Relaxed structures from a DFT study of these cases:
- an O vacancy with added H and F near the interface of amorphous HfO2 on amorphous In3GaZn2O8
- an O vacancy near the interface of amorphous HfO2 on amorphous In3GaZn2O8

They can include metastable forms and reference structures, such as a clean host or a free molecule. Learned potentials proposed many of the starting structures, and made any amorphous part.

A periodic cell (FGa10HHf40In30O159Zn20), relaxed in r2SCAN:
261
Lattice="11 0 0 0 11 0 0 0 26.6804" pbc="T T T"
O 4.33 5.699 0.321
In 1.726 9.246 0.297
O 5.074 10.951 0.484
Ga 0.82 4.068 0.738
O 3.479 8.229 0.714
O 10.475 5.358 0.869
In 9.603 1.814 0.953
Zn 5.061 1.828 1.064
O 0.418 7.737 1.109
O 6.971 5.267 1.424
Zn 6.9 7.371 1.427
O 7.414 9.632 1.472
O 8.851 7.317 1.553
In 9.624 9.358 1.81
O 0.538 2.599 1.878
O 0.707 10.168 1.919
O 1.921 5.012 2.001
In 4.842 9.482 1.978
In 1.814 0.942 2.123
In 3.661 6.457 2.115
In 8.864 5.245 2.314
Zn 7.239 0.352 2.364
O 3.543 2.144 2.374
Ga 0.741 6.441 2.417
O 9.243 0.373 2.47
O 6.37 2.204 2.527
Zn 5.926 4.071 2.491
O 9.098 3.175 2.723
O 5.385 7.575 2.746
O 3.133 10.388 2.961
Zn 3.01 3.752 3.328
O 2.132 7.303 3.306
O 4.576 4.98 3.48
O 5.791 10.643 3.56
O 10.516 5.846 3.653
Zn 4.316 0.886 3.764
In 1.575 9.21 3.788
Zn 7.752 2.398 3.946
In 10.947 3.419 3.947
O 10.291 9.039 3.894
O 0.709 1.281 4.191
O 7.88 5.598 4.208
In 9.986 0.092 4.522
In 5.773 6.553 4.654
In 9.255 7.342 4.693
O 8.029 0.652 4.92
O 1.839 3.793 4.868
O 7.287 8.047 4.913
O 3.548 1.392 5.406
In 6.659 9.901 5.352
O 7.041 3.065 5.639
O 9.772 3.659 5.641
O 3.884 6.868 5.746
Ga 8.068 4.633 5.829
O 1.904 9.144 5.85
In 1.575 1.457 6.156
In 2.606 5.24 6.191
O 6.299 5.446 6.341
O 4.765 9.699 6.402
O 10.777 0.113 6.506
O 9.896 7.999 6.563
Ga 3.428 8.409 6.619
Ga 4.256 0.438 6.81
Zn 5.471 3.557 6.799
In 7.643 1.421 6.915
Zn 0.333 9.222 6.966
O 7.513 10.351 7.216
O 5.578 1.553 7.404
O 8.787 5.362 7.426
O 0.994 5.574 7.421
O 3.776 4.13 7.464
In 10.542 4.03 7.651
O 2.739 0.461 7.834
O 0.849 2.357 7.945
Ga 9.123 7.11 7.925
O 9.072 2.324 8.078
Zn 6.461 6.034 8.127
In 10.36 0.606 8.531
O 2.985 8.095 8.451
O 6.349 4.053 8.762
O 7.524 7.588 8.762
O 0.559 9.762 8.889
Zn 1.379 6.671 8.96
In 7.039 9.712 9.101
O 10.382 7.025 9.278
Zn 5.395 1.307 9.377
Zn 2.144 2.081 9.359
In 2.67 10.013 9.39
In 4.346 4.465 9.467
O 4.906 10.38 9.647
O 7.26 1.133 9.714
In 8.016 3.31 9.706
O 5.312 6.413 9.737
O 9.097 10.011 9.732
O 10.024 4.257 9.807
O 4.019 2.478 9.93
O 2.675 5.61 10.175
Ga 10.54 8.777 10.251
O 10.424 1.222 10.504
In 3.688 7.417 10.551
O 2.329 0.532 10.749
Ga 9.773 5.912 10.786
O 1.298 7.84 10.754
In 6.954 7.093 11.002
O 7.956 5.274 11.137
In 8.535 0.515 11.227
O 1.644 2.997 11.212
O 6.644 9.147 11.197
O 9.14 7.65 11.326
In 10.596 3.054 11.584
Ga 5.102 10.13 11.599
O 3.482 9.134 11.682
Zn 0.739 0.374 11.769
O 8.485 2.658 11.757
In 3.583 1.956 11.947
In 2.033 4.853 12.053
O 10.847 9.672 12.064
O 3.998 4.065 12.231
O 10.83 5.232 12.214
O 5.451 0.905 12.278
O 5.248 6.819 12.48
Zn 7.868 4.161 12.732
In 1.408 8.345 12.775
O 10.816 1.5 13.148
In 9.141 8.753 13.08
O 8.188 10.724 13.109
Ga 4.949 5.191 13.266
O 2.165 6.429 13.52
O 2.667 0.988 13.6
O 5.225 9.873 13.699
O 6.411 4.234 13.847
O 10.696 7.555 13.925
Zn 5.799 8.028 13.936
O 1.163 3.855 13.998
O 7.666 7.682 14.016
Hf 6.347 0.463 14.224
F 9.287 4.377 14.312
Hf 0.156 5.659 14.38
Zn 3.409 10.328 14.356
Zn 9.697 0.556 14.458
Hf 1.226 1.958 14.616
O 2.229 8.782 14.717
O 4.332 5.364 15.045
O 5.204 1.991 15.103
O 8.057 0.535 15.416
Hf 3.092 6.994 15.424
O 0.413 10.986 15.4
Zn 8.288 6.843 15.556
O 10.349 2.384 15.744
O 4.864 8.012 15.671
Hf 5.784 3.939 15.791
O 1.495 5.858 15.995
O 9.938 5.915 16.103
O 2.389 2.368 16.234
O 5.822 10.807 16.178
O 3.079 10.748 16.295
O 7.434 2.852 16.435
O 7.087 5.418 16.38
H 10.438 1.827 16.532
Hf 9.142 3.992 16.565
Hf 1.335 9.76 16.666
Hf 4.301 1.246 16.848
O 7.61 7.983 17.042
Hf 5.768 8.983 17.189
Hf 7.751 0.955 17.334
O 4.569 3.456 17.332
O 2.475 7.862 17.323
O 10.755 8.291 17.376
O 0.097 4.142 17.604
O 9.457 10.731 17.68
Hf 0.669 6.472 17.77
Hf 2.014 3.355 17.905
O 9.257 2.142 18.2
O 5.901 1.309 18.305
O 8.629 4.726 18.292
Hf 7.037 6.101 18.349
O 5.295 7.411 18.418
Hf 9.011 8.847 18.353
O 4.466 9.921 18.52
O 7.197 10.061 18.512
O 1.263 10.685 18.464
O 3.336 1.904 18.676
O 2.178 5.204 18.757
O 0.874 2.154 19.096
Hf 10.475 0.571 19.263
O 5.961 4.837 19.284
Hf 3.584 8.166 19.394
Hf 5.214 3.026 19.451
Hf 10.083 3.691 19.484
O 10.669 5.871 19.539
O 8.331 7.216 19.491
O 1.456 7.706 19.72
O 9.998 9.502 19.998
Hf 5.882 10.713 20.049
Hf 2.492 0.682 20.096
O 6.819 2.472 20.48
O 4.502 1.051 20.72
O 9.822 1.943 20.704
Hf 1.523 5.776 20.694
O 3.61 6.604 20.679
O 2.698 9.704 20.716
O 8.726 4.493 20.754
O 5.071 9.048 20.9
O 0.629 0.179 21.009
O 4.264 3.708 21.128
O 0.502 3.983 21.051
Hf 9.276 6.349 21.178
Hf 0.688 9.072 21.213
O 7.329 10.668 21.373
O 2.28 1.923 21.714
O 0.095 6.979 21.889
Hf 7.483 3.482 22.007
Hf 0.3 2.123 22.131
O 8.013 7.621 22.088
Hf 4.396 5.503 22.244
O 6.408 5.201 22.366
O 2.256 5.64 22.563
Hf 3.904 9.12 22.609
Hf 4.139 2.15 22.659
Hf 8.203 9.536 22.668
O 1.961 8.557 22.811
O 10.222 9.392 22.787
O 4.171 0.026 23.097
O 8.848 5.373 23.083
O 6.181 2.345 23.225
O 8.915 2.604 23.256
O 4.823 7.359 23.263
O 4.033 4.045 23.616
O 0.594 0.666 23.73
O 0.452 3.247 23.814
Hf 7.245 6.594 23.82
Hf 1.345 6.874 23.868
O 8.625 10.926 24.227
O 7.27 8.656 24.253
Hf 9.731 4.188 24.546
O 3.218 1.837 24.551
Hf 7.518 1.686 24.675
Hf 10.498 10.229 24.714
O 3.766 9.174 24.833
O 6.128 0.177 24.894
O 10.919 5.897 24.894
O 5.743 5.764 24.988
O 2.801 6.292 25.052
O 0.589 8.491 25.238
Hf 4.116 0.101 25.257
Hf 1.178 1.858 25.303
O 8.024 3.51 25.45
O 8.388 6.265 25.485
Hf 3.861 4.274 25.598
Hf 4.484 7.359 25.616
Hf 7.262 9.889 26.093
O 10.835 0.532 26.209
O 10.581 3.084 26.168
O 9.275 9.136 26.2
O 5.295 3.091 26.315
O 2.151 3.505 26.268
Zn 6.744 4.657 26.308
Hf 10.017 7.099 26.357
O 2.376 0.284 26.463
O 6.062 8.246 26.532
O 7.924 0.952 26.607

A periodic cell (FGa10HHf40In30O159Zn20), relaxed in r2SCAN:
261
Lattice="11 0 0 0 11 0 0 0 26.6804" pbc="T T T"
O 4.355 5.696 0.33
In 1.736 9.24 0.307
O 5.083 10.946 0.482
Ga 0.82 4.061 0.738
O 3.491 8.224 0.714
O 10.476 5.351 0.871
In 9.603 1.811 0.95
Zn 5.06 1.82 1.076
O 0.43 7.724 1.107
O 6.98 5.255 1.412
Zn 6.9 7.354 1.43
O 8.852 7.314 1.542
O 7.42 9.641 1.474
In 9.621 9.358 1.81
O 0.534 2.593 1.874
O 0.702 10.162 1.916
O 1.926 5.008 1.997
In 4.847 9.477 1.979
In 1.807 0.938 2.131
In 3.662 6.454 2.116
In 8.866 5.242 2.316
Zn 7.241 0.351 2.387
O 3.54 2.136 2.38
Ga 0.745 6.432 2.421
O 9.245 0.375 2.469
O 6.38 2.205 2.519
Zn 5.928 4.073 2.491
O 9.1 3.174 2.721
O 5.389 7.57 2.745
O 3.127 10.378 2.955
Zn 3.013 3.748 3.334
O 2.134 7.299 3.309
O 4.576 4.977 3.479
O 5.782 10.64 3.561
O 10.513 5.847 3.654
Zn 4.3 0.872 3.773
In 1.567 9.204 3.789
Zn 7.752 2.407 3.945
O 10.283 9.037 3.89
In 10.942 3.417 3.951
O 0.702 1.279 4.19
O 7.87 5.6 4.202
In 9.977 0.09 4.523
In 5.762 6.555 4.658
In 9.246 7.342 4.692
O 8.017 0.652 4.911
O 1.832 3.801 4.864
O 7.277 8.047 4.915
O 3.533 1.392 5.408
In 6.647 9.899 5.357
O 7.026 3.071 5.63
O 9.757 3.662 5.637
O 3.872 6.874 5.748
Ga 8.053 4.638 5.826
O 1.889 9.146 5.851
In 1.559 1.455 6.159
In 2.588 5.248 6.192
O 6.288 5.45 6.342
O 4.751 9.705 6.401
O 10.757 0.12 6.506
O 9.88 8.011 6.556
Ga 3.415 8.415 6.621
Ga 4.239 0.441 6.818
Zn 5.454 3.563 6.793
In 7.625 1.426 6.904
Zn 0.316 9.23 6.963
O 7.497 10.359 7.215
O 5.561 1.562 7.398
O 8.774 5.375 7.416
O 0.975 5.587 7.419
O 3.76 4.138 7.46
In 10.523 4.042 7.648
O 2.712 0.461 7.827
O 0.825 2.367 7.938
Ga 9.095 7.127 7.915
O 9.05 2.329 8.069
Zn 6.447 6.042 8.13
In 10.332 0.612 8.534
O 2.968 8.107 8.451
O 6.33 4.053 8.754
O 7.503 7.602 8.757
O 0.525 9.768 8.882
Zn 1.355 6.697 8.952
In 7.011 9.722 9.098
O 10.353 7.037 9.269
Zn 5.377 1.335 9.375
Zn 2.116 2.091 9.35
In 2.63 10.02 9.392
In 4.332 4.471 9.464
O 4.87 10.411 9.622
O 7.238 1.138 9.719
In 7.992 3.306 9.696
O 5.305 6.415 9.737
O 9.064 10.024 9.733
O 9.988 4.267 9.802
O 3.986 2.487 9.923
O 2.661 5.628 10.15
Ga 10.507 8.792 10.252
O 10.397 1.235 10.504
In 3.682 7.425 10.548
O 2.285 0.549 10.736
O 1.268 7.854 10.742
Ga 9.733 5.932 10.762
In 6.93 7.106 11.032
O 7.926 5.288 11.136
In 8.52 0.525 11.238
O 1.609 3.023 11.19
O 6.566 9.142 11.171
O 9.117 7.673 11.326
In 10.565 3.063 11.576
O 3.436 9.165 11.647
Ga 5.053 10.169 11.564
Zn 0.722 0.406 11.81
O 8.449 2.671 11.751
In 3.529 1.961 11.945
In 2.03 4.871 12.016
O 10.812 9.701 12.046
O 3.996 4.062 12.195
O 10.815 5.265 12.177
O 5.411 0.927 12.267
O 5.112 6.827 12.445
Zn 7.811 4.155 12.719
In 1.393 8.399 12.751
O 10.788 1.528 13.15
In 9.103 8.794 13.086
O 8.079 10.707 13.081
Ga 4.889 5.199 13.262
O 2.12 6.461 13.484
O 2.576 1.016 13.58
O 5.137 9.905 13.685
O 7.537 7.654 13.824
Zn 5.666 8.075 13.85
O 6.409 4.369 13.885
O 10.674 7.616 13.893
O 1.21 3.94 13.966
Hf 6.33 0.441 14.195
F 9.305 4.341 14.252
Hf 0.126 5.711 14.266
Zn 3.327 10.396 14.32
Zn 9.745 0.706 14.633
Hf 1.155 2.076 14.657
O 2.236 8.78 14.711
O 4.206 5.303 15.021
O 5.197 1.976 15.099
O 8.042 0.524 15.405
Zn 7.77 6.747 15.414
Hf 3.058 6.988 15.402
O 0.423 10.916 15.378
O 10.428 2.41 15.694
O 4.863 7.965 15.658
Hf 5.711 3.927 15.798
O 9.644 5.978 15.847
O 1.334 6.024 15.979
O 2.445 2.368 16.214
O 5.819 10.779 16.165
O 3.081 10.726 16.295
O 7.45 2.89 16.375
H 9.926 6.75 16.386
Hf 9.257 3.814 16.472
O 6.758 5.506 16.466
Hf 1.348 9.769 16.633
Hf 4.307 1.213 16.846
O 7.62 7.982 16.995
Hf 5.771 8.956 17.178
Hf 7.763 0.953 17.318
O 10.699 8.12 17.35
O 4.558 3.447 17.374
O 2.547 7.837 17.359
O 0.155 4.219 17.575
O 9.452 10.713 17.673
Hf 2.03 3.325 17.893
Hf 0.899 6.524 17.936
O 9.234 2.175 18.174
O 8.686 4.768 18.155
O 5.916 1.308 18.288
Hf 8.996 8.82 18.348
Hf 7.055 6.043 18.404
O 1.257 10.675 18.45
O 5.338 7.418 18.468
O 4.488 9.923 18.526
O 7.2 10.05 18.503
O 3.332 1.855 18.668
O 2.268 5.14 18.825
O 0.866 2.171 19.076
Hf 10.486 0.587 19.212
Hf 10.084 3.725 19.432
O 5.993 4.794 19.365
Hf 3.667 8.167 19.448
Hf 5.202 2.998 19.469
O 8.349 7.219 19.503
O 10.721 5.878 19.572
O 1.523 7.669 19.729
O 10.044 9.463 19.964
Hf 5.905 10.729 20.04
Hf 2.49 0.669 20.107
O 6.816 2.405 20.477
O 4.502 1.048 20.72
O 9.817 1.962 20.661
O 8.69 4.516 20.674
O 3.642 6.599 20.738
O 2.7 9.706 20.731
Hf 1.557 5.725 20.771
O 5.084 9.059 20.912
O 0.611 0.182 20.99
O 0.484 3.976 21.064
O 4.26 3.697 21.15
Hf 9.309 6.34 21.179
Hf 0.694 9.073 21.218
O 7.351 10.64 21.363
O 2.272 1.914 21.717
O 0.136 6.966 21.906
Hf 7.512 3.45 21.97
Hf 0.273 2.111 22.12
O 8.037 7.602 22.092
Hf 4.436 5.486 22.282
O 6.439 5.17 22.378
O 2.28 5.611 22.618
Hf 3.916 9.113 22.63
Hf 4.139 2.141 22.667
Hf 8.214 9.517 22.669
O 1.976 8.555 22.822
O 10.237 9.381 22.776
O 8.889 5.35 23.048
O 4.177 0.021 23.101
O 6.198 2.331 23.2
O 8.942 2.584 23.222
O 4.848 7.354 23.277
O 4.06 4.027 23.643
O 0.592 0.656 23.721
O 0.459 3.236 23.808
Hf 7.272 6.573 23.818
Hf 1.362 6.879 23.894
O 8.638 10.912 24.214
O 7.285 8.637 24.256
Hf 9.746 4.186 24.539
O 3.216 1.824 24.553
Hf 7.532 1.669 24.65
Hf 10.508 10.223 24.715
O 3.785 9.167 24.836
O 6.137 0.168 24.887
O 10.94 5.887 24.903
O 5.763 5.759 24.989
O 2.816 6.294 25.077
O 0.598 8.486 25.243
Hf 4.122 0.097 25.264
Hf 1.18 1.853 25.294
O 8.022 3.502 25.407
O 8.421 6.233 25.463
Hf 3.861 4.273 25.618
Hf 4.51 7.353 25.62
Hf 7.271 9.888 26.097
O 10.84 0.527 26.202
O 10.58 3.08 26.162
O 9.281 9.129 26.198
O 5.291 3.084 26.327
O 2.15 3.497 26.268
Zn 6.748 4.625 26.304
Hf 10.027 7.093 26.363
O 2.379 0.271 26.459
O 6.078 8.243 26.54
O 7.938 0.95 26.585

A periodic cell (FGa10HHf40In30O159Zn20, charge +2), relaxed in r2SCAN:
261
Lattice="11 0 0 0 11 0 0 0 26.6804" pbc="T T T"
O 4.346 5.74 0.342
In 1.72 9.256 0.284
O 5.083 10.998 0.515
Ga 0.835 4.089 0.744
O 3.471 8.259 0.731
O 10.5 5.391 0.908
In 9.627 1.836 0.959
Zn 5.072 1.869 1.082
O 0.399 7.787 1.139
O 6.997 5.294 1.429
Zn 6.904 7.383 1.429
O 7.414 9.657 1.49
O 8.85 7.341 1.597
In 9.613 9.385 1.802
O 0.576 2.617 1.907
O 0.696 10.214 1.914
In 1.868 0.957 2.011
O 1.936 5.05 1.987
In 4.86 9.502 1.968
In 3.653 6.502 2.125
Zn 7.221 0.412 2.302
In 8.877 5.257 2.335
O 3.566 2.161 2.405
Ga 0.729 6.454 2.414
O 9.234 0.402 2.474
O 6.413 2.263 2.516
Zn 5.92 4.112 2.46
O 9.136 3.193 2.751
O 5.384 7.605 2.762
O 3.128 10.408 2.933
Zn 3.021 3.793 3.291
O 2.112 7.33 3.31
O 4.593 5.013 3.474
O 5.779 10.701 3.545
O 10.508 5.896 3.668
In 1.542 9.244 3.711
Zn 4.255 0.871 3.807
O 10.267 9.077 3.896
Zn 7.752 2.434 3.955
In 10.986 3.397 3.964
O 0.688 1.276 4.237
O 7.886 5.614 4.231
In 9.949 0.12 4.501
In 5.769 6.573 4.653
In 9.24 7.364 4.664
O 1.851 3.91 4.796
O 8.007 0.68 4.921
O 7.285 8.079 4.886
In 6.639 9.929 5.307
O 3.493 1.342 5.461
O 9.779 3.646 5.625
O 7.043 3.086 5.662
O 3.843 6.902 5.683
Ga 8.073 4.643 5.843
O 1.862 9.292 5.767
In 1.539 1.192 6.194
In 2.606 5.261 6.189
O 6.301 5.49 6.347
O 4.755 9.694 6.35
O 10.68 0.03 6.499
Ga 3.361 8.456 6.527
O 9.904 7.915 6.555
Zn 5.471 3.577 6.826
Ga 4.249 0.405 6.862
In 7.629 1.419 6.922
Zn 0.32 9.158 6.955
O 7.487 10.345 7.179
O 5.563 1.559 7.374
O 1.003 5.542 7.438
O 3.797 4.206 7.48
O 8.797 5.288 7.454
In 10.585 3.977 7.617
O 2.733 0.329 7.888
O 0.844 2.254 7.907
Ga 9.139 7.03 7.928
O 9.091 2.296 8.058
Zn 6.359 6.051 8.143
O 2.849 8.093 8.278
In 10.337 0.558 8.528
O 7.525 7.549 8.732
O 6.313 4.064 8.763
Zn 1.452 6.739 8.924
O 0.506 9.738 8.858
In 7.002 9.661 9.039
Zn 2.168 1.937 9.298
O 10.392 6.989 9.293
Zn 5.399 1.321 9.362
In 4.311 4.467 9.517
In 2.65 9.821 9.485
O 7.268 1.182 9.649
O 4.972 10.386 9.57
In 8.015 3.335 9.656
O 9.049 9.966 9.707
O 10.048 4.22 9.759
O 5.274 6.436 9.8
O 3.994 2.449 9.88
O 2.657 5.69 10.175
Ga 10.507 8.761 10.235
O 10.422 1.114 10.516
O 2.324 0.46 10.736
O 1.27 7.986 10.741
Ga 9.788 5.856 10.782
In 7.007 7.084 10.939
O 1.658 2.971 11.13
O 7.961 5.232 11.051
In 3.78 7.224 11.069
In 8.477 0.484 11.165
O 6.666 9.137 11.169
O 9.147 7.6 11.352
In 10.607 2.985 11.459
Ga 5.141 10.157 11.526
O 3.548 9.173 11.558
O 8.499 2.637 11.718
Zn 0.776 0.325 11.818
In 3.536 1.952 11.915
O 4.062 4.115 12.043
In 2.025 4.837 11.992
O 5.423 0.918 12.241
O 10.842 5.114 12.197
O 10.778 9.675 12.17
O 5.447 6.774 12.532
Zn 7.767 4.115 12.659
In 1.27 8.245 12.808
O 10.864 1.532 13.138
In 9.146 8.69 13.123
O 8.126 10.734 13.05
O 2.678 6.629 13.156
Ga 4.928 5.14 13.262
O 2.549 1.059 13.585
O 5.155 9.902 13.685
O 6.324 4.075 13.82
O 1.515 3.999 13.879
O 10.691 7.314 13.891
Zn 5.804 8.086 13.961
F 8.87 5.05 14.062
Hf 6.306 0.47 14.209
Zn 9.551 0.691 14.179
O 7.666 7.928 14.235
Zn 3.311 10.391 14.29
Hf 10.954 5.348 14.421
Hf 1.165 2.214 14.627
O 2.128 8.816 14.682
O 4.312 5.34 15.022
O 5.138 1.941 15.119
O 10.441 3.287 15.216
O 8.09 0.635 15.349
Hf 3.08 6.997 15.305
O 0.189 0.062 15.587
Zn 8.271 6.78 15.578
O 4.822 8.006 15.666
Hf 5.74 3.914 15.797
O 1.444 5.887 15.819
O 9.896 5.856 16.21
O 5.893 10.794 16.183
H 10.507 0.144 16.298
O 2.315 2.337 16.266
O 3.062 10.725 16.257
O 7.056 5.37 16.407
O 7.37 2.819 16.456
Hf 9.091 3.909 16.648
Hf 1.43 9.627 16.763
Hf 4.301 1.189 16.881
O 7.599 7.931 17.097
O 2.434 7.857 17.242
Hf 5.778 8.948 17.186
Hf 7.746 0.923 17.298
O 4.516 3.421 17.33
O 10.748 8.259 17.38
O 9.474 10.724 17.641
O 0.132 4.135 17.659
Hf 0.599 6.365 17.662
Hf 2.053 3.337 17.945
O 9.307 2.168 18.069
O 5.918 1.293 18.318
O 8.629 4.737 18.375
Hf 7.045 6.089 18.372
O 5.292 7.416 18.435
Hf 9.016 8.821 18.374
O 4.474 9.934 18.495
O 7.221 10.056 18.511
O 1.295 10.632 18.485
O 3.359 1.865 18.693
O 2.174 5.243 18.7
O 0.916 2.124 19.127
Hf 10.501 0.578 19.244
O 5.932 4.83 19.274
Hf 5.226 3.013 19.466
Hf 10.105 3.709 19.505
O 10.689 5.91 19.54
O 8.329 7.225 19.528
Hf 3.638 8.184 19.468
O 1.527 7.765 19.78
O 10.016 9.526 19.987
Hf 5.897 10.721 20.043
Hf 2.505 0.697 20.14
O 6.846 2.485 20.48
O 4.526 1.058 20.744
O 9.82 1.947 20.659
Hf 1.545 5.818 20.661
O 3.647 6.572 20.671
O 8.779 4.5 20.819
O 2.724 9.748 20.782
O 5.067 9.046 20.899
O 0.623 0.201 21.014
O 0.533 3.99 21.036
O 4.29 3.704 21.152
Hf 9.292 6.374 21.195
Hf 0.706 9.093 21.23
O 7.324 10.673 21.38
O 2.288 1.932 21.751
O 0.107 7.002 21.896
Hf 7.481 3.497 22.014
Hf 0.296 2.138 22.121
O 8.019 7.642 22.111
Hf 4.403 5.509 22.265
O 6.419 5.223 22.379
O 2.261 5.663 22.551
Hf 3.904 9.151 22.642
Hf 4.154 2.162 22.681
Hf 8.2 9.554 22.685
O 1.965 8.58 22.846
O 10.217 9.412 22.8
O 4.204 0.047 23.129
O 8.861 5.415 23.124
O 6.196 2.363 23.249
O 8.93 2.62 23.254
O 4.815 7.384 23.28
O 4.034 4.055 23.64
O 0.597 0.683 23.73
O 0.46 3.262 23.816
Hf 7.253 6.616 23.833
Hf 1.349 6.879 23.863
O 7.266 8.678 24.278
O 8.626 10.943 24.252
Hf 9.744 4.205 24.544
O 3.22 1.842 24.574
Hf 7.534 1.708 24.689
Hf 10.506 10.251 24.714
O 6.138 0.205 24.927
O 10.926 5.914 24.92
O 3.753 9.205 24.865
O 5.744 5.789 24.999
O 2.806 6.308 25.063
Hf 4.132 0.128 25.284
Hf 1.185 1.892 25.289
O 0.586 8.508 25.252
O 8.048 3.527 25.464
O 8.378 6.304 25.526
Hf 3.871 4.311 25.619
Hf 4.485 7.383 25.621
Hf 7.274 9.906 26.102
O 10.853 0.564 26.213
O 10.601 3.12 26.192
O 9.284 9.162 26.226
O 5.307 3.138 26.35
O 2.172 3.512 26.289
Zn 6.77 4.691 26.305
Hf 10.02 7.117 26.372
O 2.389 0.314 26.517
O 7.935 0.977 26.64
O 6.046 8.288 26.566
